Relaxed surfaces of MnHfTi4O12 (Cmmm)

Miller indices refer to the conventional cell with roughly a = 6.5 Å, b = 6.5 Å, c = 9.0 Å. A slab's termination, or an adsorbate's site, needn't be the most stable one. Unless it was free, the lattice is the bulk crystal's, which may come from another functional.

A (100) slab with H added as an adsorbate (1 H, 6 Hf, 6 Mn, 72 O and 24 Ti atoms, net moment 2.2 μB), relaxed in r2SCAN+U with the first 36 atoms held:
109
Lattice="9.0008 0 0 0 13.086 0 0 0 24.0876" pbc="T T F"
O 2.891 6.608 6.187
O 6.11 6.608 6.188
O -0.001 6.548 6.321
O 2.863 13.002 6.284
O 6.137 13.004 6.283
O 0 0.001 6.36
O 1.527 2.062 7.336
O 7.474 2.062 7.336
O 1.515 4.495 7.342
O 4.5 4.455 7.342
O 7.486 4.494 7.342
Ti 1.534 6.528 7.301
Ti 7.466 6.523 7.301
Ti 1.477 0.017 7.412
Hf 4.5 0.004 7.423
Ti 7.522 0.012 7.413
O 4.5 2.083 7.387
Mn 0 3.272 7.429
Hf 4.5 6.532 7.411
O 1.447 8.602 7.448
O 4.501 8.636 7.392
O 1.445 10.993 7.43
O 7.554 10.992 7.427
O 7.556 8.6 7.451
O 4.5 10.987 7.452
Ti 2.937 3.27 7.65
Ti 6.064 3.267 7.65
Mn 0.001 9.805 7.675
Ti 2.946 9.816 7.673
Ti 6.056 9.808 7.672
O 2.935 6.537 8.808
O 6.065 6.537 8.808
O -0.001 0.003 8.93
O 2.944 0.004 8.874
O 6.057 0.005 8.874
O 0.001 6.528 8.926
O 2.898 3.271 9.489
O 6.099 3.271 9.49
O 2.908 9.815 9.488
O 6.092 9.806 9.489
O 8.999 9.819 9.473
O 8.997 3.269 9.575
Ti 3.01 6.538 10.738
Ti 6.133 6.546 10.745
Mn 8.994 6.54 10.732
Mn 0.006 -0.001 10.79
Ti 5.968 0 10.796
O 1.434 1.294 10.81
O 4.496 1.257 10.802
O 7.552 1.306 10.809
Ti 7.589 3.183 10.767
Ti 1.403 3.33 10.76
Hf 4.499 3.272 10.788
O 1.454 5.243 10.787
O 4.495 5.292 10.77
O 7.556 5.261 10.788
O 1.455 7.836 10.773
O 4.494 7.787 10.778
O 7.557 7.821 10.771
Ti 1.405 9.743 10.827
Hf 4.5 9.81 10.783
Ti 7.589 9.904 10.831
O 1.434 11.793 10.801
O 4.495 11.829 10.805
O 7.552 11.782 10.8
Ti 2.886 13.08 10.795
O 8.999 9.796 12.02
O 2.915 3.268 12.105
O 6.08 3.288 12.112
O 8.996 3.285 12.134
O 2.907 9.809 12.103
O 6.089 9.799 12.108
O 2.932 6.539 12.739
O 0.001 6.563 12.707
O 6.065 6.552 12.742
O 2.948 13.084 12.747
O 6.055 13.084 12.733
O 9 13.076 12.664
Ti 2.945 3.271 13.91
Ti 6.047 3.272 13.919
Mn 8.995 3.279 13.933
Ti 2.938 9.814 13.936
Ti 6.056 9.819 13.945
Ti 1.336 6.56 13.99
O 1.443 4.486 14.145
Hf 4.529 6.55 14.096
O 1.438 2.085 14.179
O 4.5 2.101 14.206
O 7.553 2.079 14.156
O 4.485 4.463 14.187
O 7.547 4.473 14.198
Ti 7.499 6.556 14.231
O 1.512 8.583 14.219
O 4.486 8.619 14.236
Mn 8.996 9.811 14.157
O 1.51 11.022 14.244
O 4.499 10.999 14.245
O 7.486 11.029 14.226
Ti 1.495 13.076 14.215
Hf 4.497 13.084 14.179
Ti 7.505 13.079 14.211
O 7.478 8.599 14.268
O 0.033 6.552 15.249
O 8.998 13.081 15.247
O 2.867 0.061 15.346
O 6.133 0.062 15.34
O 6.104 6.487 15.339
O 2.879 6.484 15.386
H 2.664 6.599 16.311

A (100) slab with H added as an adsorbate (1 H, 6 Hf, 6 Mn, 72 O and 24 Ti atoms, net moment 3 μB), relaxed in r2SCAN+U with the first 36 atoms held:
109
Lattice="9.0008 0 0 0 13.086 0 0 0 24.0876" pbc="T T F"
O 2.891 6.608 6.187
O 6.11 6.608 6.188
O -0.001 6.548 6.321
O 2.863 13.002 6.284
O 6.137 13.004 6.283
O 0 0.001 6.36
O 1.527 2.062 7.336
O 7.474 2.062 7.336
O 1.515 4.495 7.342
O 4.5 4.455 7.342
O 7.486 4.494 7.342
Ti 1.534 6.528 7.301
Ti 7.466 6.523 7.301
Ti 1.477 0.017 7.412
Hf 4.5 0.004 7.423
Ti 7.522 0.012 7.413
O 4.5 2.083 7.387
Mn 0 3.272 7.429
Hf 4.5 6.532 7.411
O 1.447 8.602 7.448
O 4.501 8.636 7.392
O 1.445 10.993 7.43
O 7.554 10.992 7.427
O 7.556 8.6 7.451
O 4.5 10.987 7.452
Ti 2.937 3.27 7.65
Ti 6.064 3.267 7.65
Mn 0.001 9.805 7.675
Ti 2.946 9.816 7.673
Ti 6.056 9.808 7.672
O 2.935 6.537 8.808
O 6.065 6.537 8.808
O -0.001 0.003 8.93
O 2.944 0.004 8.874
O 6.057 0.005 8.874
O 0.001 6.528 8.926
O 2.901 3.266 9.494
O 6.099 3.264 9.495
O 0 9.821 9.478
O 2.912 9.819 9.492
O 6.09 9.815 9.492
O 8.999 3.265 9.581
Mn 0.003 -0.001 10.735
Ti 2.972 6.545 10.732
Ti 6.085 6.543 10.741
Mn 8.996 6.541 10.698
Ti 2.925 -0.001 10.797
O 1.44 1.293 10.814
O 4.5 1.25 10.822
O 7.556 1.3 10.813
Ti 1.409 3.309 10.763
Hf 4.501 3.264 10.789
Ti 7.591 3.254 10.766
O 1.458 5.238 10.788
O 7.545 5.244 10.787
O 4.499 5.293 10.776
O 1.461 7.84 10.776
O 4.497 7.788 10.78
O 7.546 7.836 10.771
Ti 1.408 9.778 10.825
Hf 4.502 9.821 10.783
Ti 7.592 9.827 10.83
O 1.442 11.792 10.804
O 4.5 11.835 10.825
O 7.553 11.785 10.804
Ti 6.033 13.082 10.795
O 0 9.798 12.024
O 2.918 3.266 12.115
O 6.08 3.278 12.121
O 8.998 3.286 12.143
O 2.911 9.812 12.11
O 6.09 9.803 12.115
O 8.998 13.071 12.645
O 2.931 6.537 12.742
O 6.071 6.549 12.738
O 8.994 6.556 12.723
O 2.933 13.08 12.783
O 6.063 13.081 12.777
Ti 2.947 3.273 13.915
Ti 6.046 3.262 13.924
Mn 8.996 3.27 13.939
Ti 2.939 9.805 13.938
Ti 6.056 9.815 13.947
Ti 1.328 6.555 13.981
Hf 4.531 6.545 14.09
O 1.436 2.067 14.178
O 4.498 2.093 14.225
O 7.559 2.058 14.156
O 1.443 4.473 14.162
O 4.489 4.455 14.185
O 7.547 4.458 14.212
Ti 7.507 6.549 14.239
O 1.507 8.587 14.222
O 4.49 8.616 14.226
Mn 8.997 9.813 14.163
O 1.506 11.029 14.247
O 7.494 11.036 14.228
Hf 4.498 13.077 14.176
O 7.478 8.603 14.281
O 4.499 10.994 14.264
Ti 1.532 13.074 14.285
Ti 7.467 13.076 14.278
O 0.037 6.546 15.257
O 6.102 6.481 15.338
O 8.998 13.078 15.266
O 2.887 0.053 15.402
O 6.112 0.053 15.397
O 2.884 6.48 15.376
H 2.665 6.495 16.308

A (100) slab with H added as an adsorbate (1 H, 6 Hf, 6 Mn, 72 O and 24 Ti atoms, net moment 1 μB), relaxed in r2SCAN+U with the first 36 atoms held:
109
Lattice="9.0008 0 0 0 13.086 0 0 0 24.0876" pbc="T T F"
O 2.891 6.608 6.187
O 6.11 6.608 6.188
O -0.001 6.548 6.321
O 2.863 13.002 6.284
O 6.137 13.004 6.283
O 0 0.001 6.36
O 1.527 2.062 7.336
O 7.474 2.062 7.336
O 1.515 4.495 7.342
O 4.5 4.455 7.342
O 7.486 4.494 7.342
Ti 1.534 6.528 7.301
Ti 7.466 6.523 7.301
Ti 1.477 0.017 7.412
Hf 4.5 0.004 7.423
Ti 7.522 0.012 7.413
O 4.5 2.083 7.387
Mn 0 3.272 7.429
Hf 4.5 6.532 7.411
O 1.447 8.602 7.448
O 4.501 8.636 7.392
O 1.445 10.993 7.43
O 7.554 10.992 7.427
O 7.556 8.6 7.451
O 4.5 10.987 7.452
Ti 2.937 3.27 7.65
Ti 6.064 3.267 7.65
Mn 0.001 9.805 7.675
Ti 2.946 9.816 7.673
Ti 6.056 9.808 7.672
O 2.935 6.537 8.808
O 6.065 6.537 8.808
O -0.001 0.003 8.93
O 2.944 0.004 8.874
O 6.057 0.005 8.874
O 0.001 6.528 8.926
O 2.897 3.269 9.489
O 6.103 3.27 9.49
O 0 9.82 9.473
O 2.908 9.81 9.488
O 6.093 9.815 9.488
O 8.999 3.262 9.577
Ti 6.124 0.001 10.78
O 1.451 1.298 10.814
O 4.5 1.252 10.813
O 7.559 1.285 10.816
Ti 1.406 3.184 10.769
Hf 4.5 3.274 10.791
Ti 7.593 3.341 10.771
O 7.559 5.239 10.797
O 1.429 5.256 10.795
O 4.498 5.288 10.76
Ti 2.884 6.54 10.778
Ti 5.983 6.546 10.78
O 1.429 7.827 10.78
O 4.498 7.793 10.761
O 7.558 7.842 10.782
Ti 7.591 9.747 10.837
Hf 4.502 9.81 10.786
Ti 1.409 9.892 10.832
O 1.455 11.786 10.804
O 4.498 11.834 10.818
O 7.558 11.797 10.802
Ti 3.024 13.081 10.772
Mn 8.992 13.082 10.755
Mn 0.006 6.545 10.876
O 0 9.812 12.023
O 2.916 3.281 12.108
O 6.081 3.261 12.114
O 8.998 3.27 12.138
O 2.909 9.805 12.104
O 6.09 9.817 12.11
O 2.946 6.548 12.704
O 6.055 6.548 12.69
O 0 6.556 12.696
O 8.998 13.066 12.729
O 2.936 0.002 12.775
O 6.063 13.077 12.781
Ti 2.945 3.272 13.916
Ti 6.049 3.271 13.924
Mn 8.996 3.265 13.939
Ti 2.937 9.815 13.941
Ti 6.057 9.81 13.951
Ti 1.333 13.071 14.003
Hf 4.529 13.08 14.139
O 1.444 2.056 14.152
O 4.485 2.084 14.22
O 7.547 2.069 14.204
O 4.5 4.446 14.178
O 1.443 4.454 14.191
O 7.549 4.461 14.169
Hf 4.496 6.546 14.153
Ti 1.476 6.554 14.194
Ti 7.526 6.551 14.188
O 4.5 8.628 14.223
O 7.482 8.604 14.237
Mn 8.997 9.818 14.165
O 1.508 11.044 14.216
O 1.515 8.61 14.259
O 4.487 11.008 14.26
O 7.48 11.031 14.275
Ti 7.497 13.074 14.26
O 8.998 6.549 15.249
O 2.87 6.479 15.31
O 6.131 6.48 15.301
O 0.038 13.079 15.269
O 2.87 0.055 15.411
O 6.108 0.053 15.375
H 2.634 13.082 16.336

A (100) slab with H added as an adsorbate (1 H, 6 Hf, 6 Mn, 72 O and 24 Ti atoms, net moment 1 μB), relaxed in r2SCAN+U with the first 36 atoms held:
109
Lattice="9.0008 0 0 0 13.086 0 0 0 24.0876" pbc="T T F"
O 2.891 6.608 6.187
O 6.11 6.608 6.188
O -0.001 6.548 6.321
O 2.863 13.002 6.284
O 6.137 13.004 6.283
O 0 0.001 6.36
O 1.527 2.062 7.336
O 7.474 2.062 7.336
O 1.515 4.495 7.342
O 4.5 4.455 7.342
O 7.486 4.494 7.342
Ti 1.534 6.528 7.301
Ti 7.466 6.523 7.301
Ti 1.477 0.017 7.412
Hf 4.5 0.004 7.423
Ti 7.522 0.012 7.413
O 4.5 2.083 7.387
Mn 0 3.272 7.429
Hf 4.5 6.532 7.411
O 1.447 8.602 7.448
O 4.501 8.636 7.392
O 1.445 10.993 7.43
O 7.554 10.992 7.427
O 7.556 8.6 7.451
O 4.5 10.987 7.452
Ti 2.937 3.27 7.65
Ti 6.064 3.267 7.65
Mn 0.001 9.805 7.675
Ti 2.946 9.816 7.673
Ti 6.056 9.808 7.672
O 2.935 6.537 8.808
O 6.065 6.537 8.808
O -0.001 0.003 8.93
O 2.944 0.004 8.874
O 6.057 0.005 8.874
O 0.001 6.528 8.926
O 2.908 3.281 9.475
O 6.092 3.282 9.476
O 8.997 3.271 9.536
O 2.91 9.805 9.486
O 6.091 9.801 9.487
O 8.998 9.812 9.472
Ti 6.1 6.543 10.745
Mn 0.002 13.084 10.732
Ti 2.929 0.003 10.803
Ti 6.005 0.011 10.804
O 4.497 1.249 10.82
O 1.438 1.28 10.807
O 7.556 1.282 10.807
Ti 7.629 3.216 10.795
Ti 1.365 3.282 10.789
Hf 4.5 3.28 10.778
O 1.444 5.274 10.789
O 4.5 5.306 10.786
O 7.565 5.279 10.788
Mn 0.002 6.548 10.848
Ti 2.972 6.537 10.751
O 1.441 7.835 10.78
O 4.502 7.789 10.784
O 7.564 7.825 10.782
Ti 1.407 9.806 10.831
Hf 4.499 9.81 10.789
Ti 7.587 9.878 10.834
O 1.439 11.782 10.8
O 4.499 11.831 10.817
O 7.556 11.779 10.8
O -0.001 3.284 12.045
O 8.999 9.8 12.02
O 2.914 3.276 12.1
O 6.083 3.287 12.106
O 2.902 9.81 12.099
O 6.095 9.802 12.104
O 8.998 13.078 12.648
O 0.003 6.549 12.721
O 2.919 6.554 12.745
O 6.083 6.544 12.751
O 2.933 13.078 12.778
O 6.062 13.078 12.771
Ti 2.941 3.267 13.915
Ti 6.053 3.269 13.925
Ti 2.935 9.81 13.938
Ti 6.058 9.82 13.945
Ti 1.35 6.533 14.057
Hf 4.522 6.541 14.078
Hf 4.497 0 14.186
O 7.498 2.046 14.211
O 1.496 2.053 14.229
O 4.497 2.089 14.234
Mn 8.996 3.276 14.155
O 1.51 4.505 14.233
O 4.486 4.468 14.205
O 1.508 8.583 14.226
O 4.487 8.618 14.196
Mn 8.996 9.809 14.167
O 1.501 11.028 14.231
O 4.497 10.991 14.242
O 7.496 11.036 14.214
Ti 1.538 0.007 14.301
Ti 7.459 0.009 14.298
O 7.48 4.487 14.272
Ti 7.466 6.534 14.26
O 7.478 8.601 14.273
O 0.026 6.543 15.266
O 8.997 13.079 15.273
O 6.078 6.545 15.355
O 2.894 6.554 15.401
O 2.897 13.084 15.413
O 6.1 13.084 15.41
H 2.713 6.378 16.325

A (100) slab (6 Hf, 6 Mn, 72 O and 24 Ti atoms), relaxed in r2SCAN+U with the first 36 atoms held:
108
Lattice="9.0008 0 0 0 13.086 0 0 0 24.0876" pbc="T T F"
O 2.891 6.608 6.187
O 6.11 6.608 6.188
O -0.001 6.548 6.321
O 2.863 13.002 6.284
O 6.137 13.004 6.283
O 0 0.001 6.36
O 1.527 2.062 7.336
O 7.474 2.062 7.336
O 1.515 4.495 7.342
O 4.5 4.455 7.342
O 7.486 4.494 7.342
Ti 1.534 6.528 7.301
Ti 7.466 6.523 7.301
Ti 1.477 0.017 7.412
Hf 4.5 0.004 7.423
Ti 7.522 0.012 7.413
O 4.5 2.083 7.387
Mn 0 3.272 7.429
Hf 4.5 6.532 7.411
O 1.447 8.602 7.448
O 4.501 8.636 7.392
O 1.445 10.993 7.43
O 7.554 10.992 7.427
O 7.556 8.6 7.451
O 4.5 10.987 7.452
Ti 2.937 3.27 7.65
Ti 6.064 3.267 7.65
Mn 0.001 9.805 7.675
Ti 2.946 9.816 7.673
Ti 6.056 9.808 7.672
O 2.935 6.537 8.808
O 6.065 6.537 8.808
O -0.001 0.003 8.93
O 2.944 0.004 8.874
O 6.057 0.005 8.874
O 0.001 6.528 8.926
O 2.897 3.273 9.491
O 6.104 3.274 9.493
O 0 9.817 9.475
O 2.909 9.808 9.49
O 6.095 9.813 9.49
O 8.997 3.268 9.584
Ti 6.123 0.001 10.768
O 1.448 1.303 10.807
O 4.506 1.255 10.803
O 7.562 1.289 10.812
Ti 1.408 3.181 10.775
Hf 4.5 3.276 10.794
Ti 7.594 3.333 10.778
O 7.557 5.238 10.806
O 1.429 5.257 10.799
O 4.5 5.29 10.764
Ti 2.882 6.542 10.776
Ti 5.988 6.546 10.78
O 1.43 7.827 10.783
O 4.499 7.793 10.764
O 7.559 7.844 10.786
Hf 4.503 9.808 10.787
Ti 7.594 9.754 10.842
Ti 1.411 9.9 10.835
O 1.451 11.784 10.797
O 4.506 11.832 10.809
O 7.561 11.795 10.8
Ti 3.031 13.083 10.778
Mn 8.994 13.084 10.757
Mn 0.006 6.545 10.879
O 0.003 9.818 12.031
O 6.073 3.25 12.129
O 2.918 3.278 12.116
O 2.912 9.812 12.113
O 6.088 9.822 12.12
O 0 3.262 12.15
O 2.935 0.002 12.734
O 0 6.559 12.7
O 2.945 6.55 12.708
O 6.056 6.554 12.693
O 0.003 13.072 12.717
O 6.062 13.082 12.752
Ti 2.942 3.287 13.928
Ti 6.047 3.262 13.939
Mn 8.994 3.261 13.952
Ti 2.946 9.809 13.952
Ti 6.064 9.814 13.961
Ti 1.332 13.08 14.026
Hf 4.536 13.078 14.106
O 1.469 2.043 14.187
O 7.547 2.068 14.204
O 4.506 4.443 14.178
O 1.435 4.453 14.196
O 7.546 4.453 14.172
Hf 4.497 6.546 14.152
Ti 1.475 6.56 14.193
Ti 7.527 6.555 14.187
O 4.502 8.633 14.221
O 7.487 8.615 14.245
Mn 0.003 9.838 14.181
Ti 7.497 13.078 14.236
O 4.45 2.071 14.268
O 1.51 8.623 14.266
O 4.471 11.019 14.293
O 7.483 11.034 14.267
O 1.539 11.07 14.255
O 8.997 6.552 15.248
O 6.108 0.056 15.343
O 2.87 6.482 15.306
O 6.133 6.482 15.299
O 0.011 13.08 15.253
O 2.849 0.048 15.42
